Relaxed structures: P-3m1 Co2AlSi2(0001) on I4/mcm Mo5Ge3(110)

8 cells of Co2AlSi2(0001) on 3 of Mo5Ge3(110), with [1-540] along [1-13]; the film is strained by +3.3% and −4.4% in the plane and +0.6% along its normal. The learned potential PET-MAD placed the film on the substrate, for up to three pairs of terminations. DFT then relaxed up to 6 Å on each side of the interface, with the rest of the substrate held and the rest of the film rigid, and the same atoms of each slab alone.

The interface (24 Al, 48 Co, 36 Ge, 60 Mo and 48 Si atoms), relaxed in r2SCAN+rVV10:
216
Lattice="7.4295 6.952 0 -7.4295 6.952 0 0 0 40.32" pbc="T T F"
Ge -6.196 6.951 6.917
Ge -3.719 6.955 6.922
Ge -1.243 6.951 6.917
Ge 1.233 6.956 6.922
Ge 3.71 6.951 6.917
Ge 6.186 6.955 6.922
Ge 0.006 3.475 7.883
Ge -2.471 10.427 7.883
Ge 2.482 10.427 7.883
Mo -2.476 4.859 8.037
Mo 2.477 4.859 8.037
Mo -4.953 9.046 8.037
Mo 0 9.046 8.037
Mo 4.953 9.046 8.037
Mo 0.001 11.811 8.037
Mo -0.002 1.11 9.02
Mo -4.951 5.843 9.025
Mo 0.002 5.843 9.025
Mo 4.955 5.843 9.025
Mo -2.478 8.062 9.02
Mo 2.475 8.062 9.02
Mo -1.228 3.475 10.358
Mo 1.224 3.477 10.359
Ge -2.475 5.837 10.383
Ge 2.478 5.837 10.383
Ge -4.956 8.07 10.383
Ge -0.003 8.07 10.383
Ge 4.95 8.07 10.383
Mo -3.704 10.427 10.358
Mo -1.252 10.429 10.359
Mo 1.249 10.427 10.358
Mo 3.701 10.429 10.359
Ge 0.001 12.789 10.383
Mo -0.002 1.07 11.736
Mo -4.953 5.882 11.734
Mo 0 5.882 11.734
Mo 4.953 5.882 11.734
Mo -2.478 8.022 11.736
Mo 2.475 8.022 11.736
Ge 0 3.476 12.696
Ge -2.476 10.428 12.696
Ge 2.476 10.428 12.696
Mo -2.477 4.817 12.778
Mo 2.476 4.817 12.778
Mo -4.953 9.087 12.778
Mo 0 9.087 12.778
Mo 4.953 9.087 12.778
Mo 0 11.769 12.778
Ge -6.191 6.952 13.837
Ge -3.715 6.952 13.837
Ge -1.238 6.952 13.837
Ge 1.238 6.952 13.837
Ge 3.715 6.952 13.837
Ge 6.191 6.952 13.837
Mo -4.952 4.789 14.821
Mo 0.007 2.114 14.927
Mo -0.003 4.808 14.864
Mo 4.951 4.83 14.905
Mo -2.478 9.093 14.895
Mo 2.476 9.068 14.916
Ge -2.455 3.451 14.963
Ge 2.513 3.502 14.983
Ge -0.028 10.439 15.002
Mo -2.451 5.865 15.914
Mo -4.97 8.043 15.939
Mo 2.482 5.916 15.991
Mo 0.012 8.033 15.956
Mo 4.946 8 15.966
Mo -0.029 12.848 15.965
Ge -5.002 5.808 17.106
Mo 1.234 3.474 17.243
Ge 0.043 5.838 17.234
Ge -2.484 8.088 17.232
Mo -1.238 3.444 17.311
Mo -3.682 3.481 17.262
Ge 4.95 5.76 17.325
Mo 1.24 10.457 17.287
Ge 0.037 1.052 17.423
Mo 3.699 3.478 17.378
Ge 2.429 8.08 17.392
Mo -1.221 10.428 17.404
Mo -2.346 5.942 18.569
Mo 4.931 7.931 18.574
Mo -4.805 7.834 18.664
Mo -0.149 8.015 18.733
Mo 2.428 5.858 18.898
Mo -0.136 12.68 18.933
Mo -4.685 5.183 19.448
Ge 1.963 3.033 19.631
Ge -2.564 3.522 19.635
Mo 0.09 4.938 19.57
Mo -2.491 9.115 19.569
Ge 0.655 10.304 19.702
Mo 4.752 5.028 19.826
Mo -0.347 1.779 19.908
Mo 2.712 8.75 19.897
Si -6.232 6.884 20.815
Si -2.865 7.034 20.942
Si 0.979 7.137 20.941
Si 4.795 7.45 21.041
Si 2.949 4.217 21.33
Si -0.874 11.059 21.259
Si -0.91 3.936 21.425
Si 2.855 10.833 21.43
Co 6.624 6.339 21.784
Co 2.939 6.395 21.816
Co -2.683 2.698 21.928
Co 1.081 3.005 21.945
Co -0.878 6.218 21.919
Co 0.98 9.719 22.032
Co -2.694 9.933 21.974
Co -4.562 6.141 22.083
Al -4.538 8.548 22.487
Al -0.923 8.522 22.451
Al -0.738 1.626 22.701
Al 1.028 5.161 22.824
Al 4.772 5.188 22.833
Al 2.86 8.558 22.787
Al -2.689 5.06 22.896
Al 0.994 12.02 22.872
Co -6.376 7.385 23.444
Co -2.701 7.399 23.441
Co 0.983 7.396 23.431
Co 2.887 3.954 23.541
Co 4.781 7.426 23.455
Co -0.833 10.857 23.528
Co -0.828 3.89 23.585
Co 2.892 10.815 23.597
Si 1.071 2.71 24.321
Si -0.845 6.26 24.328
Si 2.878 6.261 24.32
Si 6.618 6.259 24.322
Si -2.697 9.658 24.314
Si -2.672 2.699 24.366
Si -4.544 6.244 24.368
Si 0.982 9.644 24.353
Si 1.022 7.436 25.723
Si 4.746 7.438 25.733
Si -6.403 7.454 25.722
Si -2.688 7.454 25.72
Si -0.828 3.969 25.778
Si 2.89 3.98 25.757
Si -0.84 10.928 25.751
Si 2.882 10.903 25.784
Co -2.688 2.786 26.591
Co 1.026 2.786 26.591
Co -4.546 6.262 26.591
Co -0.831 6.262 26.591
Co 2.884 6.262 26.591
Co 6.598 6.262 26.591
Co -2.688 9.738 26.591
Co 1.026 9.738 26.591
Al -0.83 1.612 27.34
Al -2.688 5.088 27.34
Al 1.027 5.088 27.34
Al 4.742 5.088 27.34
Al -4.545 8.564 27.34
Al -0.83 8.564 27.34
Al 2.885 8.564 27.34
Al 1.027 12.04 27.34
Co -0.831 3.914 28.096
Co 2.884 3.914 28.096
Co -6.403 7.39 28.096
Co -2.688 7.39 28.096
Co 1.027 7.39 28.096
Co 4.741 7.39 28.096
Co -0.831 10.866 28.096
Co 2.884 10.866 28.096
Si -2.688 2.739 28.932
Si 1.027 2.739 28.932
Si -4.545 6.215 28.932
Si -0.83 6.215 28.932
Si 2.884 6.215 28.932
Si 6.599 6.215 28.932
Si -2.688 9.691 28.932
Si 1.027 9.691 28.932
Si -0.831 3.947 30.362
Si 2.884 3.946 30.362
Si -6.403 7.423 30.362
Si -2.688 7.423 30.362
Si 1.027 7.423 30.362
Si 4.742 7.423 30.362
Si -0.831 10.899 30.362
Si 2.884 10.899 30.362
Co -2.687 2.755 31.161
Co 1.028 2.755 31.161
Co -4.544 6.231 31.161
Co -0.83 6.231 31.161
Co 2.885 6.231 31.161
Co 6.6 6.231 31.161
Co -2.687 9.707 31.161
Co 1.028 9.707 31.161
Al -0.829 1.586 32.031
Al -2.687 5.062 32.031
Al 1.028 5.062 32.031
Al 4.743 5.062 32.031
Al -4.544 8.538 32.031
Al -0.829 8.538 32.031
Al 2.885 8.538 32.031
Al 1.028 12.014 32.031
Co -0.828 3.887 32.715
Co 2.886 3.887 32.715
Co -6.4 7.363 32.715
Co -2.686 7.363 32.715
Co 1.029 7.363 32.715
Co 4.744 7.363 32.715
Co -0.828 10.839 32.715
Co 2.886 10.839 32.715
Si -2.687 2.72 33.465
Si 1.027 2.72 33.465
Si -4.545 6.196 33.465
Si -0.83 6.196 33.465
Si 2.885 6.196 33.465
Si 6.599 6.196 33.465
Si -2.687 9.672 33.465
Si 1.027 9.672 33.465

The strained slab of P-3m1 Co2AlSi2(0001) alone (24 Al, 48 Co and 48 Si atoms), relaxed in r2SCAN+rVV10:
120
Lattice="7.4295 6.952 0 -7.4295 6.952 0 0 0 25.6" pbc="T T F"
Si -0.823 3.951 6.658
Si 2.892 3.951 6.658
Si -6.395 7.427 6.658
Si -2.68 7.427 6.658
Si 1.034 7.427 6.658
Si 4.749 7.427 6.658
Si -0.823 10.903 6.658
Si 2.892 10.903 6.658
Co -2.681 2.764 7.408
Co 1.034 2.764 7.408
Co -4.538 6.24 7.408
Co -0.823 6.24 7.408
Co 2.891 6.24 7.408
Co 6.606 6.24 7.408
Co -2.681 9.716 7.408
Co 1.034 9.716 7.408
Al -0.823 1.588 8.119
Al -2.681 5.064 8.119
Al 1.034 5.064 8.119
Al 4.749 5.064 8.119
Al -4.538 8.54 8.119
Al -0.823 8.54 8.119
Al 2.891 8.54 8.119
Al 1.034 12.016 8.119
Co -0.823 3.895 8.969
Co 2.891 3.895 8.969
Co -6.395 7.371 8.969
Co -2.681 7.371 8.969
Co 1.034 7.371 8.969
Co 4.749 7.371 8.969
Co -0.823 10.847 8.969
Co 2.891 10.847 8.969
Si -2.68 2.71 9.783
Si 1.034 2.71 9.783
Si -4.538 6.186 9.783
Si -0.823 6.186 9.783
Si 2.892 6.186 9.783
Si 6.606 6.186 9.783
Si -2.68 9.662 9.783
Si 1.034 9.662 9.783
Si -0.823 3.923 11.199
Si 2.892 3.922 11.199
Si -6.395 7.399 11.199
Si -2.68 7.399 11.199
Si 1.035 7.399 11.199
Si 4.749 7.399 11.199
Si -0.823 10.875 11.199
Si 2.892 10.875 11.199
Co -2.68 2.741 12.049
Co 1.034 2.741 12.049
Co -4.538 6.217 12.049
Co -0.823 6.217 12.049
Co 2.892 6.217 12.049
Co 6.606 6.217 12.049
Co -2.68 9.693 12.049
Co 1.034 9.693 12.049
Al -0.822 1.567 12.798
Al -2.68 5.043 12.798
Al 1.035 5.043 12.798
Al 4.75 5.043 12.798
Al -4.537 8.519 12.798
Al -0.822 8.519 12.798
Al 2.892 8.519 12.798
Al 1.035 11.995 12.798
Co -0.823 3.869 13.553
Co 2.892 3.869 13.553
Co -6.395 7.345 13.553
Co -2.68 7.345 13.553
Co 1.034 7.345 13.553
Co 4.749 7.345 13.553
Co -0.823 10.821 13.553
Co 2.892 10.821 13.553
Si -2.68 2.694 14.389
Si 1.035 2.694 14.389
Si -4.537 6.17 14.389
Si -0.822 6.17 14.389
Si 2.892 6.17 14.389
Si -2.68 9.646 14.389
Si 1.035 9.646 14.389
Si -0.822 13.122 14.389
Si -0.823 3.901 15.819
Si 2.892 3.901 15.819
Si -6.395 7.377 15.819
Si -2.68 7.377 15.819
Si 1.035 7.377 15.819
Si 4.749 7.377 15.819
Si -0.823 10.853 15.819
Si 2.892 10.853 15.819
Co -2.679 2.71 16.619
Co 1.036 2.71 16.619
Co -4.537 6.186 16.619
Co -0.822 6.186 16.619
Co 2.893 6.186 16.619
Co 6.608 6.186 16.619
Co -2.679 9.662 16.619
Co 1.036 9.662 16.619
Al -0.821 1.541 17.488
Al -2.679 5.017 17.488
Al 1.036 5.017 17.488
Al 4.751 5.017 17.488
Al -4.536 8.493 17.488
Al -0.821 8.493 17.488
Al 2.893 8.493 17.488
Al 1.036 11.969 17.488
Co -0.82 3.842 18.173
Co 2.894 3.842 18.173
Co -6.392 7.318 18.173
Co -2.678 7.318 18.173
Co 1.037 7.318 18.173
Co 4.752 7.318 18.173
Co -0.82 10.794 18.173
Co 2.894 10.794 18.173
Si -2.679 2.675 18.922
Si 1.035 2.675 18.922
Si -4.537 6.151 18.922
Si -0.822 6.151 18.922
Si 2.893 6.151 18.922
Si -2.679 9.627 18.922
Si 1.035 9.627 18.922
Si -0.822 13.103 18.922

The interface (24 Al, 48 Co, 36 Ge, 60 Mo and 48 Si atoms), relaxed in r2SCAN+rVV10:
216
Lattice="7.4295 6.952 0 -7.4295 6.952 0 0 0 40.32" pbc="T T F"
Ge -3.723 6.952 6.68
Ge 1.23 6.952 6.68
Ge 6.183 6.952 6.68
Ge 0.009 3.472 7.446
Ge -2.467 10.424 7.446
Ge 2.485 10.424 7.446
Mo -2.497 4.86 7.694
Mo 2.456 4.859 7.694
Mo -4.931 9.046 7.691
Mo 0.022 9.046 7.691
Mo 4.975 9.046 7.691
Mo -0.021 11.812 7.694
Mo 0.116 1.089 8.607
Mo -5.068 5.86 8.615
Mo -0.115 5.86 8.615
Mo 4.838 5.859 8.615
Mo -2.36 8.041 8.607
Mo 2.593 8.041 8.607
Mo -1.222 3.465 9.938
Mo 1.221 3.487 9.941
Mo -3.699 10.417 9.938
Mo -1.255 10.439 9.941
Mo 1.254 10.416 9.938
Mo 3.698 10.439 9.941
Ge -2.515 5.838 10.003
Ge 2.438 5.838 10.003
Ge -4.916 8.069 10.003
Ge 0.037 8.069 10.003
Ge 4.99 8.069 10.003
Ge -0.038 12.79 10.003
Mo 0.002 1.069 11.325
Mo -4.958 5.884 11.324
Mo -0.005 5.884 11.324
Mo 4.948 5.884 11.324
Mo -2.474 8.021 11.325
Mo 2.479 8.021 11.325
Ge 0 3.476 12.294
Ge -2.476 10.428 12.294
Ge 2.476 10.428 12.294
Mo -2.477 4.817 12.376
Mo 2.476 4.817 12.376
Mo -4.953 9.087 12.376
Mo 0 9.087 12.376
Mo 4.953 9.087 12.376
Mo 0 11.769 12.376
Ge -6.191 6.952 13.435
Ge -3.715 6.952 13.435
Ge -1.238 6.952 13.435
Ge 1.238 6.952 13.435
Ge 3.715 6.952 13.435
Ge 6.191 6.952 13.435
Mo 0 2.135 14.494
Mo -4.953 4.817 14.494
Mo 0 4.817 14.494
Mo 4.953 4.817 14.494
Mo -2.476 9.087 14.494
Mo 2.476 9.087 14.494
Ge -2.476 3.476 14.575
Ge 2.476 3.476 14.575
Ge 0 10.428 14.575
Mo -2.462 5.896 15.536
Mo -4.952 8.033 15.501
Mo 0.014 8.009 15.542
Mo 4.912 8.027 15.539
Mo 0.007 12.847 15.533
Mo 2.454 5.922 15.605
Ge -4.945 5.83 16.839
Ge -0.036 1.139 16.867
Mo -1.267 3.474 16.928
Mo 1.246 3.484 16.898
Mo 3.683 3.486 16.907
Ge 4.933 5.858 16.851
Ge -2.404 8.112 16.892
Mo 3.732 10.394 16.91
Ge 0.016 5.87 16.952
Ge 2.397 8.116 17.004
Mo 1.203 10.438 16.982
Mo -1.215 10.461 16.964
Mo -2.493 5.828 18.094
Mo -4.893 8.075 18.095
Mo 2.459 5.858 18.244
Mo 4.86 8.052 18.247
Mo 0.034 12.799 18.166
Mo -0.013 8.165 18.394
Mo -4.89 4.679 19.116
Mo 0.059 2.132 19.226
Mo 4.852 4.817 19.163
Mo -2.659 9.171 19.243
Mo 0.002 4.745 19.297
Ge -2.492 3.439 19.448
Ge 2.425 3.416 19.421
Mo 2.501 9.006 19.516
Ge -0.015 10.521 19.63
Ge -5.711 6.938 20.114
Ge -1.435 7.008 20.123
Ge 6.06 6.961 20.135
Si 1.96 5.265 21.095
Si 3.991 8.15 21.347
Si 0.339 8.31 21.304
Si -1.517 4.834 21.393
Si -3.538 8.181 21.414
Co 3.695 3.706 21.495
Si -1.643 11.702 21.462
Si 1.961 11.726 21.479
Si 0.229 1.309 21.574
Co -3.465 3.62 21.703
Co 0.36 3.616 21.939
Co 2.094 7.192 22.217
Co 0.165 10.542 22.187
Co -5.349 7.083 22.363
Co -1.65 7.074 22.366
Co 5.79 7.101 22.386
Al -1.639 2.503 22.909
Al -3.491 5.835 22.92
Al 3.902 5.883 22.87
Al -1.761 9.434 22.901
Al 2.127 9.455 22.938
Al 2.166 2.462 23.011
Al 0.261 5.942 23
Al 0.201 12.852 23.074
Co 2.104 4.717 23.638
Co -1.616 4.697 23.678
Co 0.222 8.277 23.703
Co 3.935 8.268 23.724
Co -1.699 11.668 23.733
Co 2.09 11.66 23.73
Co 0.229 1.334 23.789
Co -3.482 8.163 23.788
Si 0.237 3.558 24.538
Si -3.483 3.557 24.561
Si -5.347 7.061 24.628
Si -1.612 7.065 24.614
Si 2.088 7.098 24.555
Si 5.764 7.088 24.625
Si -3.499 10.496 24.574
Si 0.197 10.489 24.565
Si 2.084 4.793 25.937
Si 0.222 1.34 26.001
Si -1.635 4.771 25.961
Si -3.494 8.289 26.001
Si 0.225 8.286 25.966
Si 3.932 8.297 25.978
Si -1.65 11.738 25.98
Si 2.081 11.726 25.978
Co -3.494 3.614 26.826
Co 0.22 3.614 26.826
Co -5.352 7.09 26.826
Co -1.637 7.09 26.826
Co 2.078 7.09 26.826
Co 5.792 7.09 26.826
Co -3.494 10.566 26.826
Co 0.22 10.566 26.826
Al -1.636 2.44 27.575
Al 2.078 2.44 27.575
Al -3.494 5.917 27.575
Al 0.221 5.917 27.575
Al 3.936 5.917 27.575
Al -1.636 9.393 27.575
Al 2.078 9.393 27.575
Al 0.221 12.868 27.575
Co 0.221 1.267 28.33
Co -1.637 4.743 28.33
Co 2.078 4.743 28.33
Co -3.494 8.219 28.33
Co 0.221 8.219 28.33
Co 3.935 8.219 28.33
Co -1.637 11.695 28.33
Co 2.078 11.695 28.33
Si -3.494 3.568 29.167
Si 0.221 3.568 29.167
Si -5.351 7.044 29.167
Si -1.636 7.043 29.167
Si 2.078 7.043 29.167
Si 5.793 7.043 29.167
Si -3.494 10.52 29.167
Si 0.221 10.52 29.167
Si 0.221 1.299 30.596
Si -1.636 4.775 30.596
Si 2.078 4.775 30.596
Si -3.494 8.251 30.596
Si 0.221 8.251 30.596
Si 3.936 8.251 30.596
Si -1.637 11.727 30.596
Si 2.078 11.727 30.596
Co -3.493 3.583 31.396
Co 0.222 3.583 31.396
Co -5.35 7.059 31.396
Co -1.636 7.059 31.396
Co 2.079 7.059 31.396
Co 5.794 7.059 31.396
Co -3.493 10.535 31.396
Co 0.222 10.535 31.396
Al -1.635 2.414 32.266
Al 2.079 2.414 32.266
Al -3.493 5.89 32.266
Al 0.222 5.89 32.266
Al 3.937 5.89 32.266
Al -1.635 9.366 32.266
Al 2.079 9.366 32.266
Al 0.222 12.842 32.266
Co 0.223 1.239 32.95
Co -1.634 4.715 32.95
Co 2.08 4.715 32.95
Co -3.492 8.191 32.95
Co 0.223 8.191 32.95
Co 3.938 8.191 32.95
Co -1.634 11.667 32.95
Co 2.08 11.667 32.95
Si -3.493 3.548 33.699
Si 0.221 3.548 33.699
Si -5.351 7.024 33.699
Si -1.636 7.024 33.699
Si 2.079 7.024 33.699
Si 5.793 7.024 33.699
Si -3.493 10.5 33.699
Si 0.221 10.5 33.699

The interface (24 Al, 48 Co, 36 Ge, 60 Mo and 48 Si atoms), relaxed in r2SCAN+rVV10:
216
Lattice="7.4295 6.952 0 -7.4295 6.952 0 0 0 40.32" pbc="T T F"
Ge 0.007 3.475 6.914
Ge -2.469 10.427 6.914
Ge 2.484 10.427 6.914
Mo -2.471 4.679 7.196
Mo 2.482 4.679 7.196
Mo -4.95 9.228 7.194
Mo 0.003 9.228 7.194
Mo 4.956 9.228 7.194
Mo 0.006 11.631 7.196
Mo 0.002 1.153 8.091
Mo -4.95 5.801 8.095
Mo 0.003 5.801 8.095
Mo 4.956 5.801 8.095
Mo -2.474 8.105 8.091
Mo 2.479 8.105 8.091
Mo -1.229 3.475 9.377
Mo 1.224 3.477 9.376
Ge -2.477 5.855 9.404
Ge 2.476 5.855 9.404
Ge -4.957 8.051 9.404
Ge -0.004 8.051 9.404
Ge 4.949 8.051 9.404
Mo -3.706 10.427 9.377
Mo -1.252 10.429 9.376
Mo 1.247 10.427 9.377
Mo 3.701 10.429 9.376
Ge 0 12.807 9.404
Mo -0.002 1.083 10.734
Mo -4.952 5.869 10.733
Mo 0.001 5.869 10.733
Mo 4.954 5.869 10.733
Mo -2.479 8.035 10.734
Mo 2.474 8.035 10.734
Ge -0.001 3.477 11.738
Ge -2.478 10.429 11.738
Ge 2.475 10.429 11.738
Mo -2.476 4.812 11.785
Mo 2.477 4.812 11.785
Mo -4.953 9.091 11.784
Mo 0 9.091 11.784
Mo 4.953 9.091 11.784
Mo 0 11.764 11.785
Ge -6.191 6.952 12.86
Ge -3.715 6.952 12.86
Ge -1.238 6.952 12.86
Ge 1.238 6.952 12.86
Ge 3.715 6.952 12.86
Ge 6.191 6.952 12.86
Mo 0 2.135 13.92
Mo -4.953 4.817 13.92
Mo 0 4.817 13.92
Mo 4.953 4.817 13.92
Mo -2.476 9.087 13.92
Mo 2.476 9.087 13.92
Ge -2.476 3.476 14.001
Ge 2.476 3.476 14.001
Ge 0 10.428 14.001
Mo 0 8.007 14.927
Mo -2.496 5.879 14.98
Mo 2.496 5.879 14.981
Mo -4.968 7.984 14.992
Mo 4.966 7.982 14.993
Mo -0.001 12.866 14.975
Ge 0 5.826 16.278
Ge -2.479 8.066 16.292
Ge 2.476 8.068 16.294
Mo -1.229 10.415 16.326
Mo 1.229 10.416 16.326
Ge 0 1.187 16.381
Mo -3.702 3.471 16.354
Mo -1.26 3.49 16.365
Mo 1.259 3.491 16.363
Mo 3.701 3.47 16.354
Ge -4.942 5.769 16.406
Ge 4.939 5.766 16.413
Mo -4.941 8.082 17.61
Mo -0.001 8.051 17.581
Mo 4.937 8.084 17.608
Mo -0.003 12.784 17.574
Mo -2.515 5.849 17.686
Mo 2.515 5.85 17.686
Mo -0.003 4.854 18.632
Mo -2.414 9.095 18.637
Mo 2.409 9.096 18.64
Ge 0.002 10.417 18.737
Mo 0.002 2.259 18.832
Ge -2.496 3.495 18.867
Ge 2.493 3.497 18.862
Mo -4.964 4.725 18.966
Mo 4.97 4.708 18.99
Ge -6.212 6.937 19.622
Ge 6.205 6.942 19.617
Ge -1.201 7.001 19.714
Ge 1.193 6.999 19.715
Ge -3.739 7.126 19.772
Ge 3.732 7.12 19.771
Si -1.968 9.025 21.149
Si 1.929 9.024 21.148
Si -1.887 2.097 21.217
Si 1.851 2.099 21.213
Si -0.02 4.973 21.174
Si -3.708 5.104 21.23
Si 3.674 5.101 21.232
Si -0.034 12.08 21.191
Co -0.017 0.72 21.574
Co -0.016 7.6 21.781
Co -3.797 7.733 22.005
Co 3.761 7.736 22.005
Co -1.875 11.123 22.047
Co 1.83 11.129 22.033
Co -1.903 4.143 22.168
Co 1.865 4.144 22.168
Al -5.632 6.485 22.739
Al -1.889 6.474 22.652
Al 1.853 6.473 22.654
Al 5.592 6.486 22.744
Al -0.019 9.882 22.701
Al -0.019 2.968 22.855
Al -3.731 9.928 22.904
Al 3.69 9.931 22.9
Co -1.831 1.766 23.526
Co 1.792 1.764 23.524
Co -3.764 5.313 23.54
Co -0.019 5.341 23.512
Co 3.724 5.314 23.543
Co -1.859 8.73 23.477
Co 1.821 8.731 23.476
Co -0.019 12.228 23.518
Si -0.019 7.572 24.315
Si -0.019 0.605 24.366
Si -1.874 4.185 24.405
Si 1.835 4.185 24.406
Si -3.742 7.55 24.355
Si 3.702 7.551 24.355
Si -1.856 11.075 24.372
Si 1.817 11.075 24.369
Si -1.869 8.795 25.745
Si 1.83 8.796 25.744
Si -1.868 1.851 25.767
Si 1.829 1.851 25.766
Si -3.746 5.344 25.776
Si 3.706 5.345 25.777
Si -0.02 5.358 25.766
Si -0.019 12.3 25.77
Co -0.02 0.677 26.614
Co -1.877 4.153 26.614
Co 1.837 4.153 26.614
Co -3.735 7.629 26.614
Co -0.02 7.629 26.614
Co 3.695 7.629 26.614
Co -1.878 11.105 26.614
Co 1.837 11.105 26.614
Al -0.019 2.979 27.363
Al -5.591 6.455 27.363
Al -1.877 6.455 27.363
Al 1.838 6.455 27.363
Al 5.553 6.455 27.363
Al -3.734 9.931 27.363
Al -0.019 9.931 27.363
Al 3.695 9.931 27.363
Co -1.877 1.805 28.118
Co 1.837 1.805 28.118
Co -3.735 5.281 28.118
Co -0.02 5.281 28.118
Co 3.695 5.281 28.118
Co -1.877 8.757 28.118
Co 1.837 8.757 28.118
Co -0.02 12.233 28.118
Si -0.02 0.63 28.955
Si -1.877 4.106 28.955
Si 1.838 4.106 28.955
Si -3.734 7.582 28.955
Si -0.02 7.582 28.955
Si 3.695 7.582 28.955
Si -1.877 11.058 28.955
Si 1.838 11.058 28.955
Si -1.877 1.837 30.384
Si 1.838 1.837 30.384
Si -3.734 5.313 30.384
Si -0.02 5.313 30.384
Si 3.695 5.313 30.384
Si -1.877 8.789 30.384
Si 1.838 8.789 30.384
Si -0.02 12.265 30.384
Co -0.019 0.645 31.184
Co -1.876 4.122 31.184
Co 1.838 4.122 31.184
Co -3.734 7.598 31.184
Co -0.019 7.598 31.184
Co 3.696 7.598 31.184
Co -1.876 11.074 31.184
Co 1.838 11.073 31.184
Al -0.018 2.953 32.053
Al -5.591 6.429 32.053
Al -1.876 6.429 32.053
Al 1.839 6.429 32.053
Al 5.554 6.429 32.053
Al -3.733 9.905 32.053
Al -0.019 9.905 32.053
Al 3.696 9.905 32.053
Co -1.875 1.777 32.738
Co 1.84 1.777 32.738
Co -3.732 5.253 32.738
Co -0.018 5.253 32.738
Co 3.697 5.253 32.738
Co -1.875 8.729 32.738
Co 1.84 8.729 32.738
Co -0.017 12.205 32.738
Si -0.019 0.61 33.487
Si -1.876 4.086 33.487
Si 1.838 4.086 33.487
Si -3.734 7.562 33.487
Si -0.019 7.562 33.487
Si 3.695 7.562 33.487
Si -1.877 11.038 33.487
Si 1.838 11.038 33.487
